Relaxed structures from a DFT study of a free-standing (0001) film of 10 cation layers cut from wurtzite (P63mc) GaN; 2×2 cell, with 3 × (F⁻ added on the positive face and H⁺ added on the negative face) per 35 Å² cell

They can include metastable forms, forms that only their symmetry keeps from distorting, and reference structures, such as a clean host or a free molecule. Many lattices were held, and may come from another functional. Learned potentials proposed many of the starting structures, and made any amorphous part.

A film (3 F, 40 Ga, 3 H and 40 N atoms), relaxed in r2SCAN+rVV10:
86
Lattice="6.3693 0 0 3.1847 5.516 0 0 0 40.3" pbc="T T F"
H 3.182 1.855 6.991
H 4.762 4.591 6.991
H 7.973 4.59 6.991
N 6.368 1.84 7.95
N 3.183 1.837 8.011
N 4.778 4.6 8.011
N 7.957 4.6 8.011
Ga 1.524 0.959 8.595
Ga 4.842 0.959 8.595
Ga 6.368 3.602 8.595
Ga 3.183 3.679 8.636
N 1.598 0.917 10.553
N 4.77 0.917 10.553
N 3.184 3.679 10.555
N 6.369 3.686 10.553
Ga 3.184 1.831 11.207
Ga 6.369 1.84 11.192
Ga 4.785 4.603 11.207
Ga 7.953 4.603 11.207
N 6.369 1.84 13.144
N 3.185 1.841 13.151
N 4.777 4.598 13.151
N 7.963 4.597 13.151
Ga 1.591 0.922 13.796
Ga 4.779 0.922 13.796
Ga 3.185 3.679 13.799
Ga 6.37 3.677 13.796
N 1.592 0.92 15.743
N 4.778 0.92 15.743
N 3.185 3.678 15.745
N 6.37 3.678 15.743
Ga 3.185 1.839 16.391
Ga 6.37 1.839 16.392
Ga 4.778 4.597 16.391
Ga 7.962 4.597 16.391
N 3.183 1.838 18.339
N 6.368 1.838 18.34
N 4.776 4.596 18.339
N 7.96 4.597 18.339
Ga 1.591 0.919 18.988
Ga 4.775 0.919 18.988
Ga 3.183 3.677 18.988
Ga 6.368 3.677 18.988
N 1.589 0.917 20.936
N 4.773 0.919 20.936
N 3.181 3.676 20.936
N 6.366 3.677 20.936
Ga 3.18 1.838 21.585
Ga 6.366 1.838 21.582
Ga 4.773 4.595 21.585
Ga 7.959 4.596 21.585
N 3.177 1.837 23.533
N 6.365 1.837 23.529
N 4.773 4.593 23.534
N 7.958 4.597 23.533
Ga 1.584 0.916 24.18
Ga 4.772 0.921 24.179
Ga 3.18 3.676 24.184
Ga 6.368 3.674 24.179
N 1.579 0.911 26.125
N 4.77 0.927 26.125
N 3.179 3.675 26.133
N 6.373 3.671 26.125
Ga 3.168 1.83 26.771
Ga 6.363 1.837 26.786
Ga 4.783 4.588 26.771
Ga 7.956 4.608 26.771
N 3.143 1.824 28.714
N 6.364 1.836 28.742
N 4.8 4.569 28.714
N 7.964 4.631 28.714
Ga 3.179 3.675 29.303
Ga 1.564 0.876 29.392
Ga 4.748 0.956 29.392
Ga 6.41 3.675 29.392
N 3.18 3.674 31.221
N 1.533 0.795 31.35
N 4.696 1.024 31.351
N 6.497 3.687 31.351
Ga 3.033 1.894 31.906
Ga 4.796 4.436 31.907
Ga 8.082 4.692 31.907
Ga 6.366 1.835 32.127
F 1.765 2.445 33.309
F 4.951 3.064 33.309
F 9.194 5.513 33.309

A film (3 F, 40 Ga, 3 H and 40 N atoms), relaxed in r2SCAN+rVV10:
86
Lattice="6.3693 0 0 3.1847 5.516 0 0 0 40.3" pbc="T T F"
H 3.187 1.862 6.998
H 4.765 4.595 6.998
H 7.979 4.595 6.998
N 3.187 1.842 8.019
N 6.371 1.845 7.957
N 4.782 4.604 8.018
N 7.961 4.604 8.019
Ga 1.528 0.964 8.602
Ga 4.846 0.964 8.603
Ga 6.372 3.607 8.602
Ga 3.187 3.683 8.645
N 1.6 0.922 10.559
N 4.773 0.922 10.56
N 3.187 3.684 10.564
N 6.371 3.691 10.559
Ga 3.186 1.835 11.214
Ga 6.371 1.845 11.198
Ga 4.787 4.608 11.214
Ga 7.955 4.608 11.214
N 3.186 1.845 13.157
N 6.371 1.845 13.15
N 4.778 4.602 13.157
N 7.964 4.602 13.157
Ga 1.592 0.926 13.801
Ga 4.78 0.926 13.801
Ga 3.186 3.683 13.804
Ga 6.371 3.681 13.801
N 1.593 0.926 15.747
N 4.778 0.926 15.747
N 3.186 3.684 15.749
N 6.371 3.684 15.747
Ga 3.186 1.845 16.394
Ga 6.37 1.845 16.394
Ga 4.778 4.603 16.394
Ga 7.963 4.603 16.394
N 3.186 1.845 18.34
N 6.371 1.845 18.34
N 4.779 4.604 18.34
N 7.963 4.604 18.34
Ga 1.594 0.926 18.987
Ga 4.778 0.926 18.987
Ga 3.187 3.684 18.986
Ga 6.371 3.684 18.987
N 1.595 0.926 20.933
N 4.779 0.926 20.933
N 3.188 3.684 20.933
N 6.372 3.683 20.933
Ga 3.187 1.846 21.581
Ga 6.372 1.844 21.581
Ga 4.78 4.603 21.58
Ga 7.964 4.603 21.578
N 3.187 1.849 23.528
N 6.372 1.845 23.527
N 4.783 4.605 23.527
N 7.965 4.605 23.523
Ga 1.596 0.927 24.177
Ga 4.778 0.925 24.173
Ga 3.188 3.689 24.173
Ga 6.376 3.684 24.173
N 1.597 0.93 26.126
N 4.772 0.925 26.119
N 3.19 3.698 26.119
N 6.382 3.682 26.119
Ga 6.362 1.843 26.764
Ga 3.189 1.863 26.764
Ga 4.792 4.6 26.764
Ga 7.966 4.607 26.782
N 6.345 1.826 28.707
N 3.182 1.888 28.707
N 4.817 4.596 28.708
N 7.966 4.609 28.738
Ga 1.597 0.932 29.297
Ga 4.736 0.933 29.387
Ga 6.396 3.649 29.387
Ga 3.213 3.729 29.387
N 1.597 0.935 31.214
N 4.651 0.947 31.346
N 6.427 3.572 31.347
N 3.267 3.798 31.347
Ga 6.352 1.698 31.902
Ga 3.065 1.95 31.903
Ga 4.928 4.672 31.903
Ga 7.966 4.611 32.118
F 6.201 0.324 33.302
F 1.949 2.772 33.302
F 6.197 5.231 33.3
